Relaxed structures: SnS2

In SnS2, one Sn atom in 12 (site 2 of 2) was replaced by Mn or Te. All runs used one cell of 36 atoms, in which the atoms and the lattice relaxed.

Mn substituting for Sn (site 2 of 2) in SnS2 (R-3m), 1 in 12, spin-polarized, relaxed in r2SCAN+rVV10:
{"group": "R3m", "cell": {"a": 7.286, "c": 53.343}, "sites": [["Mn", "3a", 0, 0, 0.9447], ["S", "3a", 0, 0, 0.1397], ["S", "3a", 0, 0, 0.2505], ["S", "3a", 0, 0, 0.3605], ["S", "3a", 0, 0, 0.6386], ["S", "3a", 0, 0, 0.7492], ["S", "3a", 0, 0, 0.8614], ["S", "9b", 0.0199, 0.5099, 0.6372], ["S", "9b", 0.1667, 0.3334, 0.4729], ["S", "9b", 0.1667, 0.3334, 0.694], ["S", "9b", 0.1669, 0.3337, 0.0824], ["S", "9b", 0.167, 0.334, 0.1948], ["S", "9b", 0.177, 0.354, 0.5853], ["Sn", "3a", 0, 0, 0.0549], ["Sn", "3a", 0, 0, 0.5005], ["Sn", "9b", 0.0003, 0.5001, 0.5006], ["Sn", "9b", 0.1667, 0.3333, 0.2779], ["Sn", "9b", 0.1668, 0.3336, 0.3882]]}

Mn substituting for Sn (site 2 of 2) in SnS2 (R-3m), 1 in 12, spin-polarized, relaxed in rVV10:
{"group": "R3m", "cell": {"a": 7.439, "c": 52.264}, "sites": [["Mn", "3a", 0, 0, 0.5549], ["S", "3a", 0, 0, 0.1409], ["S", "3a", 0, 0, 0.2504], ["S", "3a", 0, 0, 0.3613], ["S", "3a", 0, 0, 0.6376], ["S", "3a", 0, 0, 0.75], ["S", "3a", 0, 0, 0.8601], ["S", "9b", 0.0001, 0.5001, 0.1406], ["S", "9b", 0.0005, 0.5002, 0.7501], ["S", "9b", 0.0009, 0.5004, 0.6374], ["S", "9b", 0.0253, 0.5126, 0.2485], ["S", "9b", 0.1667, 0.3334, 0.6948], ["S", "9b", 0.1785, 0.3571, 0.1952], ["Sn", "3a", 0, 0, 0.4453], ["Sn", "3a", 0, 0, 0.9995], ["Sn", "9b", 0.0002, 0.5001, 0.5553], ["Sn", "9b", 0.0002, 0.5001, 0.4454], ["Sn", "9b", 0.1668, 0.3337, 0.3327]]}

Te substituting for Sn (site 2 of 2) in SnS2 (R-3m), 1 in 12, relaxed in r2SCAN+rVV10:
{"group": "R3m", "cell": {"a": 7.347, "c": 53.708}, "sites": [["S", "3a", 0, 0, 0.1381], ["S", "3a", 0, 0, 0.2493], ["S", "3a", 0, 0, 0.3607], ["S", "3a", 0, 0, 0.6397], ["S", "3a", 0, 0, 0.7505], ["S", "3a", 0, 0, 0.8617], ["S", "9b", 0.0107, 0.5053, 0.8608], ["S", "9b", 0.1667, 0.3334, 0.4716], ["S", "9b", 0.1668, 0.3336, 0.694], ["S", "9b", 0.1668, 0.3336, 0.973], ["S", "9b", 0.1668, 0.3336, 0.0839], ["S", "9b", 0.1721, 0.3442, 0.5835], ["Sn", "3a", 0, 0, 0.0001], ["Sn", "3a", 0, 0, 0.4444], ["Sn", "9b", 0, 0.5, 0.4443], ["Sn", "9b", 0.0001, 0.5, 0.5555], ["Sn", "9b", 0.1667, 0.3334, 0.3335], ["Te", "3a", 0, 0, 0.5555]]}

Te substituting for Sn (site 2 of 2) in SnS2 (R-3m), 1 in 12, relaxed in rVV10:
{"group": "R3m", "cell": {"a": 7.505, "c": 52.628}, "sites": [["S", "3a", 0, 0, 0.1382], ["S", "3a", 0, 0, 0.2497], ["S", "3a", 0, 0, 0.3607], ["S", "3a", 0, 0, 0.6396], ["S", "3a", 0, 0, 0.7504], ["S", "3a", 0, 0, 0.8614], ["S", "9b", 0.0002, 0.5001, 0.3606], ["S", "9b", 0.0003, 0.5002, 0.8614], ["S", "9b", 0.0003, 0.5002, 0.1383], ["S", "9b", 0.0004, 0.5002, 0.7504], ["S", "9b", 0.0106, 0.5053, 0.249], ["S", "9b", 0.1717, 0.3434, 0.9737], ["Sn", "3a", 0, 0, 0.0554], ["Sn", "3a", 0, 0, 0.4999], ["Sn", "9b", 0.0001, 0.5, 0.4998], ["Sn", "9b", 0.1667, 0.3334, 0.3889], ["Sn", "9b", 0.1667, 0.3335, 0.278], ["Te", "3a", 0, 0, 0.9447]]}
